Relaxed crystal structures

Tl2TaNb2S6 (R32), relaxed in rev-vdW-DF2:
{"group": "R32", "cell": {"a": 5.835, "c": 24.211}, "sites": [["Tl", "6c", 0, 0, 0.167], ["Ta", "3a", 0, 0, 0], ["Nb", "6c", 0, 0, 0.3331], ["S", "18f", -0.0002, 0.3356, 0.7306]]}

Tl3TaS4 (I-43m), relaxed in rev-vdW-DF2:
{"group": "I-43m", "cell": {"a": 7.694}, "sites": [["Ta", "2a", 0, 0, 0], ["Tl", "6b", 0, 0.5, 0.5], ["S", "8c", 0.1717, 0.1717, 0.1717]]}

PdTa2S6 (C2/m), relaxed in rev-vdW-DF2:
{"group": "C2/m", "cell": {"a": 13.93, "b": 3.329, "c": 7.221, "beta": 97.12}, "sites": [["Pd", "2a", 0, 0, 0], ["Ta", "4i", 0.1925, 0.5, 0.2507], ["S", "4i", 0.0649, 0, 0.3155], ["S", "4i", 0.1646, 0, -0.0146], ["S", "4i", 0.3166, 0, 0.3858]]}

PtTa2S6 (C2/m), relaxed in rev-vdW-DF2:
{"group": "C2/m", "cell": {"a": 13.951, "b": 3.324, "c": 7.255, "beta": 97.68}, "sites": [["Pt", "2a", 0, 0, 0], ["Ta", "4i", 0.1911, 0.5, 0.2512], ["S", "4i", 0.0637, 0, 0.3156], ["S", "4i", 0.1641, 0, -0.0141], ["S", "4i", 0.3154, 0, 0.3857]]}

AgTaS3 (Cmcm), relaxed in rev-vdW-DF2:
{"group": "Cmcm", "cell": {"a": 3.367, "b": 14.131, "c": 7.767}, "sites": [["Ag", "4a", 0, 0, 0], ["Ta", "4c", 0, 0.2626, 0.25], ["S", "4c", 0.5, 0.3968, 0.25], ["S", "8f", 0.5, 0.1727, 0.0696]]}

NaTaS3 (Cmcm), relaxed in rev-vdW-DF2:
{"group": "Cmcm", "cell": {"a": 3.401, "b": 14.276, "c": 7.977}, "sites": [["Na", "4a", 0, 0, 0], ["Ta", "4c", 0, 0.2576, 0.25], ["S", "4c", 0.5, 0.3839, 0.25], ["S", "8f", 0.5, 0.1713, 0.0692]]}

HgTaS3 (Cmcm), relaxed in rev-vdW-DF2:
{"group": "Cmcm", "cell": {"a": 3.319, "b": 15.669, "c": 7.841}, "sites": [["Hg", "4a", 0, 0, 0], ["Ta", "4c", 0, 0.2623, 0.25], ["S", "4c", 0.5, 0.3802, 0.25], ["S", "8f", 0.5, 0.1791, 0.074]]}

CaTaS3 (Cmcm), relaxed in rev-vdW-DF2:
{"group": "Cmcm", "cell": {"a": 3.336, "b": 12.367, "c": 9.997}, "sites": [["Ca", "4a", 0, 0, 0], ["Ta", "4c", 0, 0.233, 0.25], ["S", "4c", 0.5, 0.3852, 0.25], ["S", "8f", 0.5, 0.1558, 0.0933]]}

CaHfS3 (Cmcm), relaxed in rev-vdW-DF2:
{"group": "Cmcm", "cell": {"a": 3.555, "b": 12.986, "c": 8.954}, "sites": [["Ca", "4a", 0, 0, 0], ["Hf", "4c", 0, 0.2463, 0.25], ["S", "4c", 0.5, 0.3862, 0.25], ["S", "8f", 0.5, 0.1572, 0.0748]]}

PdTaNbS6 (Cm), relaxed in rev-vdW-DF2:
{"group": "Cm", "cell": {"a": 13.92, "b": 3.328, "c": 7.224, "beta": 97.13}, "sites": [["Pd", "2a", 0, 0, 0], ["Ta", "2a", 0.1929, 0.5, 0.2507], ["Nb", "2a", 0.8082, 0.5, 0.751], ["S", "2a", 0.0653, 0, 0.3157], ["S", "2a", 0.936, 0, 0.6848], ["S", "2a", 0.1649, 0, 0.9853], ["S", "2a", 0.8358, 0, 0.0166], ["S", "2a", 0.3171, 0, 0.3855], ["S", "2a", 0.6837, 0, 0.6128]]}

CuTaS3 (Cmcm), relaxed in rev-vdW-DF2:
{"group": "Cmcm", "cell": {"a": 3.361, "b": 12.982, "c": 7.922}, "sites": [["Cu", "4c", 0.5, 0.0291, 0.25], ["Ta", "4c", 0, 0.2668, 0.25], ["S", "4c", 0.5, 0.4092, 0.25], ["S", "8f", 0.5, 0.1672, 0.0714]]}

PdTaNbS6 (Cm), relaxed in rev-vdW-DF2:
{"group": "Cm", "cell": {"a": 11.867, "b": 3.262, "c": 9.968, "beta": 115.76}, "sites": [["Pd", "2a", 0, 0, 0], ["Ta", "2a", 0.1836, 0.5, 0.2928], ["Nb", "2a", 0.8178, 0.5, 0.7096], ["S", "2a", 0.0107, 0, 0.2418], ["S", "2a", 0.9911, 0, 0.7599], ["S", "2a", 0.2193, 0, 0.1277], ["S", "2a", 0.7812, 0, 0.874], ["S", "2a", 0.3411, 0, 0.4602], ["S", "2a", 0.6601, 0, 0.5407]]}
